Relaxed structures from a DFT study of an adlayer of PtCp on Pt(111)

They can include metastable forms and reference structures, such as a clean host or a free molecule. Learned potentials proposed many of the starting structures, and made any amorphous part.

A slab (C5H5Pt77), relaxed in rev-vdW-DF2 with the first 38 atoms held:
87
Lattice="12.1874 0 0 -6.0937 10.5546 0 0 0 27.5" pbc="T T F"
Pt 0 0 6
Pt 4.811 0.555 6
Pt 9.622 1.111 6
Pt 2.245 1.667 6
Pt 7.056 2.222 6
Pt -0.321 2.777 6
Pt 4.49 3.333 6
Pt 9.301 3.889 6
Pt 1.924 4.444 6
Pt 6.735 5 6
Pt -0.641 5.555 6
Pt 4.169 6.111 6
Pt -3.207 6.666 6
Pt 1.604 7.222 6
Pt 6.414 7.777 6
Pt -0.962 8.333 6
Pt 3.849 8.888 6
Pt -3.528 9.444 6
Pt 1.283 9.999 6
Pt 3.207 0.37 8.283
Pt 8.018 0.926 8.283
Pt 0.641 1.481 8.283
Pt 5.452 2.037 8.283
Pt 10.263 2.592 8.283
Pt 2.886 3.148 8.283
Pt 7.697 3.703 8.283
Pt 0.321 4.259 8.283
Pt 5.132 4.814 8.283
Pt -2.245 5.37 8.283
Pt 2.566 5.925 8.283
Pt 7.377 6.481 8.283
Pt 0 7.036 8.283
Pt 4.811 7.592 8.283
Pt -2.566 8.147 8.283
Pt 2.245 8.703 8.283
Pt -5.132 9.258 8.283
Pt -0.321 9.814 8.283
Pt 4.49 10.369 8.283
Pt 1.612 0.193 10.54
Pt 6.421 0.736 10.543
Pt 11.227 1.294 10.54
Pt 8.661 2.402 10.543
Pt 1.284 2.965 10.544
Pt -1.29 4.073 10.54
Pt 0.963 5.737 10.544
Pt -1.608 6.848 10.538
Pt -4.167 7.965 10.544
Pt 0.65 8.51 10.539
Pt 5.458 9.071 10.544
Pt -1.919 9.634 10.539
Pt 2.892 10.172 10.54
Pt 3.862 1.871 10.563
Pt 6.098 3.516 10.558
Pt 3.532 4.628 10.558
Pt 8.321 5.181 10.563
Pt 5.777 6.295 10.558
Pt 3.223 7.386 10.562
Pt 0.012 0.017 12.838
Pt 4.822 0.551 12.838
Pt 9.634 1.111 12.838
Pt 2.247 1.671 12.84
Pt 7.08 2.203 12.843
Pt -0.322 2.784 12.836
Pt 9.316 3.89 12.841
Pt 1.903 4.45 12.842
Pt -0.638 5.567 12.838
Pt -3.19 6.678 12.841
Pt 1.601 7.233 12.841
Pt 6.434 7.811 12.843
Pt -0.955 8.338 12.832
Pt 3.856 8.906 12.842
Pt -3.516 9.453 12.838
Pt 1.29 10.001 12.84
Pt 4.481 3.298 12.878
Pt 6.789 5.011 12.877
Pt 4.148 6.158 12.876
Pt 5.139 4.828 14.856
H 5.335 2.53 16.724
H 3.007 3.931 16.723
H 7.381 4.305 16.726
C 4.334 5.75 16.749
H 3.623 6.571 16.71
H 6.325 6.808 16.729
C 5.242 3.613 16.753
C 4.007 4.355 16.75
C 6.322 4.551 16.756
C 5.764 5.877 16.752

A slab (C5H5Pt77), relaxed in rev-vdW-DF2 with the first 38 atoms held:
87
Lattice="12.1874 0 0 -6.0937 10.5546 0 0 0 27.5" pbc="T T F"
Pt 0 0 6
Pt 4.811 0.555 6
Pt 9.622 1.111 6
Pt 2.245 1.667 6
Pt 7.056 2.222 6
Pt -0.321 2.777 6
Pt 4.49 3.333 6
Pt 9.301 3.889 6
Pt 1.924 4.444 6
Pt 6.735 5 6
Pt -0.641 5.555 6
Pt 4.169 6.111 6
Pt -3.207 6.666 6
Pt 1.604 7.222 6
Pt 6.414 7.777 6
Pt -0.962 8.333 6
Pt 3.849 8.888 6
Pt -3.528 9.444 6
Pt 1.283 9.999 6
Pt 3.207 0.37 8.283
Pt 8.018 0.926 8.283
Pt 0.641 1.481 8.283
Pt 5.452 2.037 8.283
Pt 10.263 2.592 8.283
Pt 2.886 3.148 8.283
Pt 7.697 3.703 8.283
Pt 0.321 4.259 8.283
Pt 5.132 4.814 8.283
Pt -2.245 5.37 8.283
Pt 2.566 5.925 8.283
Pt 7.377 6.481 8.283
Pt 0 7.036 8.283
Pt 4.811 7.592 8.283
Pt -2.566 8.147 8.283
Pt 2.245 8.703 8.283
Pt -5.132 9.258 8.283
Pt -0.321 9.814 8.283
Pt 4.49 10.369 8.283
Pt 1.604 0.183 10.538
Pt 3.854 1.848 10.541
Pt 1.285 2.96 10.541
Pt 6.098 3.513 10.539
Pt -1.279 4.074 10.545
Pt 3.532 4.627 10.542
Pt 8.342 5.183 10.541
Pt 0.967 5.742 10.537
Pt 5.776 6.292 10.544
Pt -1.6 6.853 10.543
Pt -4.17 7.961 10.542
Pt -1.924 9.627 10.544
Pt 2.89 10.183 10.546
Pt 6.419 0.732 10.557
Pt 11.223 1.297 10.555
Pt 8.667 2.404 10.555
Pt 3.216 7.409 10.557
Pt 0.645 8.522 10.556
Pt 5.45 9.069 10.556
Pt 0.036 0.01 12.834
Pt 4.805 0.57 12.845
Pt 2.257 1.678 12.838
Pt 7.047 2.252 12.837
Pt -0.3 2.795 12.843
Pt 4.494 3.34 12.841
Pt 9.305 3.915 12.843
Pt 1.934 4.446 12.838
Pt 6.744 5.01 12.84
Pt -0.635 5.565 12.838
Pt 4.18 6.1 12.845
Pt -3.2 6.676 12.838
Pt 1.601 7.202 12.835
Pt 6.436 7.777 12.845
Pt -0.969 8.335 12.845
Pt -3.518 9.449 12.842
Pt 9.646 1.163 12.856
Pt 3.881 8.859 12.861
Pt 1.25 9.999 12.861
Pt 2.899 10.198 14.845
C 9.776 0.588 16.731
C 8.342 0.681 16.736
H 10.469 1.425 16.692
H 7.759 1.598 16.711
H 2.758 7.899 16.716
C 2.826 8.983 16.74
H 5.051 9.356 16.702
H 0.671 9.628 16.707
C 4.041 9.756 16.734
C 1.723 9.898 16.74

A slab (C5H5Pt77), relaxed in rev-vdW-DF2 with the first 38 atoms held:
87
Lattice="12.1874 0 0 -6.0937 10.5546 0 0 0 27.5" pbc="T T F"
Pt 0 0 6
Pt 4.811 0.555 6
Pt 9.622 1.111 6
Pt 2.245 1.667 6
Pt 7.056 2.222 6
Pt -0.321 2.777 6
Pt 4.49 3.333 6
Pt 9.301 3.889 6
Pt 1.924 4.444 6
Pt 6.735 5 6
Pt -0.641 5.555 6
Pt 4.169 6.111 6
Pt -3.207 6.666 6
Pt 1.604 7.222 6
Pt 6.414 7.777 6
Pt -0.962 8.333 6
Pt 3.849 8.888 6
Pt -3.528 9.444 6
Pt 1.283 9.999 6
Pt 3.207 0.37 8.283
Pt 8.018 0.926 8.283
Pt 0.641 1.481 8.283
Pt 5.452 2.037 8.283
Pt 10.263 2.592 8.283
Pt 2.886 3.148 8.283
Pt 7.697 3.703 8.283
Pt 0.321 4.259 8.283
Pt 5.132 4.814 8.283
Pt -2.245 5.37 8.283
Pt 2.566 5.925 8.283
Pt 7.377 6.481 8.283
Pt 0 7.036 8.283
Pt 4.811 7.592 8.283
Pt -2.566 8.147 8.283
Pt 2.245 8.703 8.283
Pt -5.132 9.258 8.283
Pt -0.321 9.814 8.283
Pt 4.49 10.369 8.283
Pt 1.607 0.184 10.546
Pt 6.415 0.739 10.539
Pt 8.665 2.404 10.541
Pt 6.096 3.516 10.541
Pt -1.278 4.068 10.539
Pt 3.532 4.63 10.545
Pt 8.343 5.183 10.542
Pt 0.966 5.739 10.541
Pt 5.778 6.297 10.537
Pt -1.601 6.848 10.544
Pt 3.211 7.408 10.543
Pt 0.641 8.516 10.542
Pt 2.888 10.183 10.544
Pt 11.23 1.287 10.557
Pt 3.847 1.853 10.555
Pt 1.291 2.959 10.555
Pt -4.16 7.965 10.556
Pt 5.456 9.078 10.557
Pt -1.927 9.625 10.556
Pt 4.846 0.566 12.834
Pt 9.616 1.125 12.845
Pt 7.069 2.233 12.838
Pt -0.33 2.808 12.837
Pt 4.511 3.351 12.843
Pt 9.305 3.896 12.841
Pt 1.929 4.471 12.843
Pt 6.745 5.001 12.838
Pt -0.632 5.566 12.84
Pt 4.176 6.122 12.838
Pt -3.197 6.655 12.844
Pt 1.611 7.232 12.838
Pt 6.413 7.758 12.835
Pt -0.941 8.333 12.845
Pt 3.843 8.891 12.845
Pt 1.293 10.005 12.842
Pt 12.156 0.001 12.863
Pt 2.27 1.72 12.855
Pt -3.496 9.414 12.86
Pt 1.623 0.2 14.845
C 2.854 0.21 16.732
H 3.941 0.214 16.702
C 0.64 0.919 16.74
C 2.002 1.365 16.732
H -0.242 1.554 16.715
H 2.334 2.4 16.693
H -3.742 8.566 16.704
H 5.865 9.391 16.716
C -4.082 9.598 16.737
C -5.446 10.034 16.742

A slab (C5H5Pt77), relaxed in rev-vdW-DF2 with the first 38 atoms held:
87
Lattice="12.1874 0 0 -6.0937 10.5546 0 0 0 27.5" pbc="T T F"
Pt 0 0 6
Pt 4.811 0.555 6
Pt 9.622 1.111 6
Pt 2.245 1.667 6
Pt 7.056 2.222 6
Pt -0.321 2.777 6
Pt 4.49 3.333 6
Pt 9.301 3.889 6
Pt 1.924 4.444 6
Pt 6.735 5 6
Pt -0.641 5.555 6
Pt 4.169 6.111 6
Pt -3.207 6.666 6
Pt 1.604 7.222 6
Pt 6.414 7.777 6
Pt -0.962 8.333 6
Pt 3.849 8.888 6
Pt -3.528 9.444 6
Pt 1.283 9.999 6
Pt 3.207 0.37 8.283
Pt 8.018 0.926 8.283
Pt 0.641 1.481 8.283
Pt 5.452 2.037 8.283
Pt 10.263 2.592 8.283
Pt 2.886 3.148 8.283
Pt 7.697 3.703 8.283
Pt 0.321 4.259 8.283
Pt 5.132 4.814 8.283
Pt -2.245 5.37 8.283
Pt 2.566 5.925 8.283
Pt 7.377 6.481 8.283
Pt 0 7.036 8.283
Pt 4.811 7.592 8.283
Pt -2.566 8.147 8.283
Pt 2.245 8.703 8.283
Pt -5.132 9.258 8.283
Pt -0.321 9.814 8.283
Pt 4.49 10.369 8.283
Pt 6.418 0.73 10.541
Pt 11.234 1.291 10.535
Pt 3.849 1.846 10.54
Pt 8.672 2.408 10.536
Pt 1.284 2.947 10.532
Pt 6.099 3.511 10.536
Pt 3.53 4.624 10.531
Pt 5.767 6.292 10.539
Pt 5.449 9.059 10.54
Pt -1.938 9.629 10.529
Pt 2.896 10.177 10.538
Pt 1.605 0.165 10.55
Pt -1.263 4.093 10.579
Pt 8.343 5.19 10.559
Pt 0.961 5.74 10.579
Pt -1.596 6.83 10.568
Pt 3.179 7.393 10.587
Pt -4.163 7.956 10.557
Pt 0.658 8.507 10.553
Pt -0.848 8.386 12.726
Pt 4.824 0.572 12.839
Pt 9.642 1.105 12.837
Pt 2.252 1.643 12.836
Pt 7.069 2.222 12.834
Pt -0.309 2.747 12.835
Pt 4.503 3.32 12.834
Pt 9.307 3.858 12.839
Pt 1.957 4.392 12.804
Pt 6.719 4.973 12.839
Pt 4.172 6.091 12.842
Pt 6.393 7.763 12.841
Pt 3.862 8.883 12.845
Pt 1.336 10.04 12.847
Pt 6.096 10.542 12.843
Pt -3.256 6.596 12.854
Pt -3.56 9.443 12.888
Pt -0.63 5.513 12.989
Pt 1.608 7.207 13.003
Pt -2.285 8.134 14.8
C -0.195 5.848 15.031
C 1.004 6.768 15.058
H 1.992 6.33 15.275
H -0.005 4.823 15.383
C -1.266 6.558 15.799
C 0.622 7.938 15.795
H 1.287 8.773 16.013
H -2.024 5.972 16.325
C -0.704 7.807 16.288
H -1.082 8.399 17.126

A slab (C10H10Pt78), relaxed in rev-vdW-DF2 with the first 38 atoms held:
98
Lattice="12.1874 0 0 -6.0937 10.5546 0 0 0 27.5" pbc="T T F"
Pt 0 0 6
Pt 4.811 0.555 6
Pt 9.622 1.111 6
Pt 2.245 1.667 6
Pt 7.056 2.222 6
Pt -0.321 2.777 6
Pt 4.49 3.333 6
Pt 9.301 3.889 6
Pt 1.924 4.444 6
Pt 6.735 5 6
Pt -0.641 5.555 6
Pt 4.169 6.111 6
Pt -3.207 6.666 6
Pt 1.604 7.222 6
Pt 6.414 7.777 6
Pt -0.962 8.333 6
Pt 3.849 8.888 6
Pt -3.528 9.444 6
Pt 1.283 9.999 6
Pt 3.207 0.37 8.283
Pt 8.018 0.926 8.283
Pt 0.641 1.481 8.283
Pt 5.452 2.037 8.283
Pt 10.263 2.592 8.283
Pt 2.886 3.148 8.283
Pt 7.697 3.703 8.283
Pt 0.321 4.259 8.283
Pt 5.132 4.814 8.283
Pt -2.245 5.37 8.283
Pt 2.566 5.925 8.283
Pt 7.377 6.481 8.283
Pt 0 7.036 8.283
Pt 4.811 7.592 8.283
Pt -2.566 8.147 8.283
Pt 2.245 8.703 8.283
Pt -5.132 9.258 8.283
Pt -0.321 9.814 8.283
Pt 4.49 10.369 8.283
Pt 6.418 0.739 10.542
Pt 1.287 2.956 10.532
Pt -1.295 4.07 10.53
Pt 3.534 4.626 10.548
Pt 0.957 5.732 10.538
Pt -1.61 6.847 10.531
Pt 3.216 7.378 10.534
Pt 0.647 8.515 10.537
Pt -1.93 9.637 10.532
Pt 1.582 0.185 10.578
Pt 11.224 1.282 10.575
Pt 3.862 1.872 10.563
Pt 8.684 2.371 10.588
Pt 6.112 3.51 10.553
Pt 8.322 5.163 10.566
Pt 5.781 6.291 10.555
Pt -4.168 7.956 10.55
Pt 5.467 9.079 10.563
Pt 2.891 10.184 10.565
Pt 4.817 0.549 12.846
Pt 2.26 1.67 12.839
Pt -0.305 2.814 12.802
Pt 1.905 4.441 12.832
Pt -0.64 5.562 12.84
Pt 4.122 6.111 12.837
Pt -3.157 6.656 12.845
Pt 1.561 7.226 12.835
Pt 6.52 7.781 12.826
Pt -0.965 8.332 12.836
Pt 3.771 8.928 12.763
Pt -3.488 9.453 12.842
Pt 7.072 2.203 12.851
Pt 4.49 3.304 12.867
Pt 9.331 3.877 12.855
Pt 6.812 4.992 12.882
Pt 1.233 10.003 12.856
Pt 0.033 0.014 12.987
Pt 9.638 1.088 13.006
Pt 4.774 7.763 14.828
Pt 5.162 4.858 14.893
C 11.714 0.213 15.029
C 10.31 0.776 15.059
H 10.191 1.85 15.275
H 0.311 0.902 15.379
C 5.56 9.486 15.8
C 3.409 10.403 15.802
H 2.347 10.536 16.008
H 6.011 2.351 16.154
H 6.455 9.156 16.335
C 4.201 9.338 16.296
H 3.387 3.006 16.4
C 5.622 3.322 16.45
C 4.227 3.668 16.594
H 7.481 4.559 16.719
C 6.397 4.487 16.755
C 4.149 5.037 16.976
H 3.234 5.602 17.132
C 5.492 5.552 17.081
H 3.881 8.709 17.131
H 5.776 6.55 17.4

A slab (C10H10Pt78), relaxed in rev-vdW-DF2 with the first 38 atoms held:
98
Lattice="12.1874 0 0 -6.0937 10.5546 0 0 0 27.5" pbc="T T F"
Pt 0 0 6
Pt 4.811 0.555 6
Pt 9.622 1.111 6
Pt 2.245 1.667 6
Pt 7.056 2.222 6
Pt -0.321 2.777 6
Pt 4.49 3.333 6
Pt 9.301 3.889 6
Pt 1.924 4.444 6
Pt 6.735 5 6
Pt -0.641 5.555 6
Pt 4.169 6.111 6
Pt -3.207 6.666 6
Pt 1.604 7.222 6
Pt 6.414 7.777 6
Pt -0.962 8.333 6
Pt 3.849 8.888 6
Pt -3.528 9.444 6
Pt 1.283 9.999 6
Pt 3.207 0.37 8.283
Pt 8.018 0.926 8.283
Pt 0.641 1.481 8.283
Pt 5.452 2.037 8.283
Pt 10.263 2.592 8.283
Pt 2.886 3.148 8.283
Pt 7.697 3.703 8.283
Pt 0.321 4.259 8.283
Pt 5.132 4.814 8.283
Pt -2.245 5.37 8.283
Pt 2.566 5.925 8.283
Pt 7.377 6.481 8.283
Pt 0 7.036 8.283
Pt 4.811 7.592 8.283
Pt -2.566 8.147 8.283
Pt 2.245 8.703 8.283
Pt -5.132 9.258 8.283
Pt -0.321 9.814 8.283
Pt 4.49 10.369 8.283
Pt 1.617 0.188 10.535
Pt 6.424 0.734 10.543
Pt 11.228 1.301 10.537
Pt 8.668 2.41 10.54
Pt 1.287 2.962 10.545
Pt -1.607 6.847 10.547
Pt -4.171 7.963 10.543
Pt 5.449 9.07 10.539
Pt 2.894 10.175 10.542
Pt 3.863 1.862 10.559
Pt 6.096 3.514 10.551
Pt -1.277 4.095 10.56
Pt 3.529 4.626 10.561
Pt 8.318 5.185 10.56
Pt 0.966 5.737 10.561
Pt 5.762 6.3 10.553
Pt 3.2 7.378 10.591
Pt 0.658 8.508 10.552
Pt -1.907 9.615 10.553
Pt 0.012 0.013 12.834
Pt 4.821 0.56 12.841
Pt 9.638 1.11 12.841
Pt 2.244 1.663 12.845
Pt 7.084 2.211 12.84
Pt -0.319 2.769 12.84
Pt 9.311 3.883 12.841
Pt 1.922 4.422 12.849
Pt -3.214 6.676 12.842
Pt 6.43 7.814 12.843
Pt -0.982 8.378 12.846
Pt 3.866 8.906 12.849
Pt -3.528 9.457 12.839
Pt 1.304 10.023 12.844
Pt 4.483 3.287 12.872
Pt 6.781 5.012 12.853
Pt -0.652 5.517 12.876
Pt 4.161 6.147 12.902
Pt 1.646 7.234 12.9
Pt 5.179 4.783 14.859
Pt -0.047 7.065 14.856
H -1.95 8.582 16.546
H 7.154 3.363 16.565
H -2.1 5.878 16.649
H 4.584 2.515 16.677
C 4.918 3.548 16.74
C 6.276 3.995 16.678
C 6.268 5.433 16.732
H 7.137 6.082 16.67
C -1.192 6.472 16.721
C -1.112 7.9 16.671
C 0.273 8.274 16.745
H 0.667 9.286 16.704
C 4.068 4.698 16.839
C 4.907 5.865 16.83
C 0.146 5.955 16.826
C 1.045 7.068 16.84
H 2.983 4.682 16.884
H 0.416 4.902 16.859
H 4.578 6.9 16.859
H 2.129 7.018 16.88

A slab (C10H10Pt78), relaxed in rev-vdW-DF2 with the first 38 atoms held:
98
Lattice="12.1874 0 0 -6.0937 10.5546 0 0 0 27.5" pbc="T T F"
Pt 0 0 6
Pt 4.811 0.555 6
Pt 9.622 1.111 6
Pt 2.245 1.667 6
Pt 7.056 2.222 6
Pt -0.321 2.777 6
Pt 4.49 3.333 6
Pt 9.301 3.889 6
Pt 1.924 4.444 6
Pt 6.735 5 6
Pt -0.641 5.555 6
Pt 4.169 6.111 6
Pt -3.207 6.666 6
Pt 1.604 7.222 6
Pt 6.414 7.777 6
Pt -0.962 8.333 6
Pt 3.849 8.888 6
Pt -3.528 9.444 6
Pt 1.283 9.999 6
Pt 3.207 0.37 8.283
Pt 8.018 0.926 8.283
Pt 0.641 1.481 8.283
Pt 5.452 2.037 8.283
Pt 10.263 2.592 8.283
Pt 2.886 3.148 8.283
Pt 7.697 3.703 8.283
Pt 0.321 4.259 8.283
Pt 5.132 4.814 8.283
Pt -2.245 5.37 8.283
Pt 2.566 5.925 8.283
Pt 7.377 6.481 8.283
Pt 0 7.036 8.283
Pt 4.811 7.592 8.283
Pt -2.566 8.147 8.283
Pt 2.245 8.703 8.283
Pt -5.132 9.258 8.283
Pt -0.321 9.814 8.283
Pt 4.49 10.369 8.283
Pt 1.606 0.207 10.528
Pt 6.418 0.731 10.536
Pt 11.231 1.301 10.533
Pt 8.659 2.412 10.541
Pt 6.088 3.511 10.539
Pt -1.282 4.082 10.537
Pt 0.958 5.747 10.546
Pt 3.21 7.416 10.546
Pt -1.917 9.634 10.529
Pt 2.896 10.186 10.534
Pt 3.855 1.865 10.554
Pt 1.294 2.994 10.563
Pt 3.544 4.634 10.558
Pt 8.34 5.197 10.562
Pt 5.772 6.318 10.582
Pt -1.636 6.858 10.579
Pt -4.175 7.962 10.571
Pt 0.65 8.499 10.56
Pt 5.479 9.06 10.588
Pt 0.017 0.046 12.84
Pt 4.824 0.579 12.841
Pt 9.637 1.131 12.843
Pt 2.255 1.683 12.842
Pt 7.072 2.203 12.841
Pt -0.325 2.789 12.844
Pt 9.341 3.868 12.847
Pt 6.829 4.957 12.777
Pt -0.659 5.569 12.834
Pt 4.135 6.243 12.807
Pt -0.973 8.369 12.843
Pt 3.853 8.976 12.848
Pt -3.504 9.505 12.798
Pt 1.287 10.036 12.846
Pt 4.49 3.327 12.905
Pt 1.907 4.409 12.857
Pt 1.551 7.29 12.863
Pt -3.222 6.681 12.982
Pt 6.436 7.837 13.013
Pt 5.275 5.02 14.835
Pt 2.511 5.894 14.897
C -3.845 6.919 15.03
C 6.993 7.602 15.051
H -2.964 7.532 15.28
H 7 8.648 15.391
C 8.188 5.67 15.738
C 6.1 6.707 15.848
H 8.988 4.944 15.889
H -0.174 5.407 15.94
H 0.757 7.952 16.12
C 6.887 5.56 16.276
C 0.802 5.705 16.32
C 1.295 7.056 16.421
H 5.306 7.162 16.442
H 1.78 3.74 16.818
C 1.834 4.825 16.786
C 2.621 7.008 16.945
H 6.638 4.87 17.087
H 3.256 7.87 17.13
C 2.959 5.628 17.167
H 3.887 5.253 17.59

A slab (C10H10Pt78), relaxed in rev-vdW-DF2 with the first 38 atoms held:
98
Lattice="12.1874 0 0 -6.0937 10.5546 0 0 0 27.5" pbc="T T F"
Pt 0 0 6
Pt 4.811 0.555 6
Pt 9.622 1.111 6
Pt 2.245 1.667 6
Pt 7.056 2.222 6
Pt -0.321 2.777 6
Pt 4.49 3.333 6
Pt 9.301 3.889 6
Pt 1.924 4.444 6
Pt 6.735 5 6
Pt -0.641 5.555 6
Pt 4.169 6.111 6
Pt -3.207 6.666 6
Pt 1.604 7.222 6
Pt 6.414 7.777 6
Pt -0.962 8.333 6
Pt 3.849 8.888 6
Pt -3.528 9.444 6
Pt 1.283 9.999 6
Pt 3.207 0.37 8.283
Pt 8.018 0.926 8.283
Pt 0.641 1.481 8.283
Pt 5.452 2.037 8.283
Pt 10.263 2.592 8.283
Pt 2.886 3.148 8.283
Pt 7.697 3.703 8.283
Pt 0.321 4.259 8.283
Pt 5.132 4.814 8.283
Pt -2.245 5.37 8.283
Pt 2.566 5.925 8.283
Pt 7.377 6.481 8.283
Pt 0 7.036 8.283
Pt 4.811 7.592 8.283
Pt -2.566 8.147 8.283
Pt 2.245 8.703 8.283
Pt -5.132 9.258 8.283
Pt -0.321 9.814 8.283
Pt 4.49 10.369 8.283
Pt 1.617 0.189 10.535
Pt 6.424 0.735 10.543
Pt 11.228 1.301 10.537
Pt 8.667 2.41 10.54
Pt 1.286 2.962 10.545
Pt -1.608 6.847 10.546
Pt -4.171 7.964 10.543
Pt 5.448 9.07 10.54
Pt 2.893 10.175 10.542
Pt 3.863 1.864 10.56
Pt 6.095 3.515 10.552
Pt -1.277 4.094 10.559
Pt 3.529 4.625 10.56
Pt 8.317 5.185 10.56
Pt 0.966 5.738 10.562
Pt 5.761 6.3 10.552
Pt 3.197 7.38 10.591
Pt 0.658 8.508 10.552
Pt -1.907 9.616 10.552
Pt 0.011 0.014 12.834
Pt 4.82 0.562 12.841
Pt 9.637 1.11 12.84
Pt 2.244 1.665 12.845
Pt 7.083 2.212 12.841
Pt -0.32 2.768 12.84
Pt 9.309 3.882 12.841
Pt 1.921 4.423 12.849
Pt -3.215 6.677 12.841
Pt 6.428 7.815 12.843
Pt -0.982 8.38 12.844
Pt 3.864 8.907 12.849
Pt -3.528 9.458 12.839
Pt 1.303 10.024 12.845
Pt 4.484 3.29 12.878
Pt 6.781 5.011 12.854
Pt -0.654 5.515 12.87
Pt 4.157 6.15 12.895
Pt 1.641 7.236 12.909
Pt 5.175 4.803 14.858
Pt -0.068 7.055 14.857
H -2.477 7.615 16.494
H 7.55 4.534 16.61
C -1.427 7.375 16.639
H -0.442 9.403 16.632
H 5.749 2.518 16.676
C 5.521 3.579 16.736
C 6.473 4.647 16.706
H -1.411 5.126 16.666
C -0.863 6.063 16.731
H 6.191 6.886 16.726
C -0.347 8.324 16.71
H 3.27 3.607 16.812
C 4.206 4.159 16.806
C 4.356 5.583 16.818
C 5.757 5.891 16.758
H 3.551 6.312 16.831
C 0.875 7.593 16.849
H 1.264 5.369 16.945
C 0.56 6.191 16.866
H 1.867 8.034 16.9

A slab (C15H15Pt79), relaxed in rev-vdW-DF2 with the first 38 atoms held:
109
Lattice="12.1874 0 0 -6.0937 10.5546 0 0 0 27.5" pbc="T T F"
Pt 0 0 6
Pt 4.811 0.555 6
Pt 9.622 1.111 6
Pt 2.245 1.667 6
Pt 7.056 2.222 6
Pt -0.321 2.777 6
Pt 4.49 3.333 6
Pt 9.301 3.889 6
Pt 1.924 4.444 6
Pt 6.735 5 6
Pt -0.641 5.555 6
Pt 4.169 6.111 6
Pt -3.207 6.666 6
Pt 1.604 7.222 6
Pt 6.414 7.777 6
Pt -0.962 8.333 6
Pt 3.849 8.888 6
Pt -3.528 9.444 6
Pt 1.283 9.999 6
Pt 3.207 0.37 8.283
Pt 8.018 0.926 8.283
Pt 0.641 1.481 8.283
Pt 5.452 2.037 8.283
Pt 10.263 2.592 8.283
Pt 2.886 3.148 8.283
Pt 7.697 3.703 8.283
Pt 0.321 4.259 8.283
Pt 5.132 4.814 8.283
Pt -2.245 5.37 8.283
Pt 2.566 5.925 8.283
Pt 7.377 6.481 8.283
Pt 0 7.036 8.283
Pt 4.811 7.592 8.283
Pt -2.566 8.147 8.283
Pt 2.245 8.703 8.283
Pt -5.132 9.258 8.283
Pt -0.321 9.814 8.283
Pt 4.49 10.369 8.283
Pt 11.22 1.29 10.534
Pt 8.651 2.396 10.532
Pt 6.102 3.513 10.502
Pt -1.268 4.051 10.534
Pt 3.516 4.633 10.54
Pt 3.182 7.415 10.529
Pt -4.189 7.932 10.532
Pt 0.621 8.5 10.537
Pt -1.926 9.648 10.535
Pt 2.859 10.186 10.525
Pt 1.593 0.22 10.55
Pt 6.354 0.741 10.588
Pt 3.828 1.849 10.616
Pt 8.353 5.183 10.555
Pt 0.957 5.699 10.563
Pt 5.753 6.308 10.591
Pt -1.631 6.836 10.569
Pt 5.464 9.045 10.576
Pt 1.324 2.947 10.663
Pt 4.591 3.395 12.742
Pt -3.557 9.373 12.699
Pt 9.596 1.1 12.845
Pt 7.081 2.185 12.843
Pt 9.335 3.839 12.844
Pt 6.849 4.946 12.783
Pt -0.681 5.536 12.84
Pt 4.088 6.247 12.787
Pt 1.503 7.294 12.817
Pt -1.011 8.331 12.823
Pt 3.792 8.946 12.829
Pt 1.238 10.026 12.843
Pt 6.02 10.533 12.82
Pt -0.356 2.75 12.866
Pt 1.859 4.423 12.938
Pt 4.768 0.566 13.05
Pt -3.235 6.633 12.985
Pt 6.396 7.779 13.032
Pt 2.168 1.522 13.13
Pt 5.242 5.076 14.832
C 4.08 0.536 15.05
C 2.564 0.648 15.044
Pt 3.235 3.285 14.994
Pt 2.577 5.962 15.021
C -3.835 6.909 15.029
C 6.994 7.581 15.065
H -4.105 10.267 15.065
H -2.964 7.536 15.282
H 0.9 8.571 15.39
H 6.988 8.627 15.402
H -1.617 10.115 15.39
C 8.215 5.664 15.759
H -0.291 6.178 15.836
C 4.487 1.691 15.901
H 9.019 4.939 15.889
C 6.125 6.69 15.892
C 1.321 7.747 15.965
C 2.204 1.662 16.069
H 5.532 1.93 16.1
C 0.687 6.478 16.21
C 6.931 5.555 16.315
H 1.181 1.806 16.415
H 5.357 7.149 16.518
H 3.339 8.524 16.532
C 2.606 7.722 16.577
C 3.393 2.11 16.742
C 1.561 5.691 17.026
H 6.669 4.843 17.101
C 2.763 6.452 17.231
H 1.355 4.696 17.408
H 3.459 2.638 17.693
H 3.623 6.131 17.812
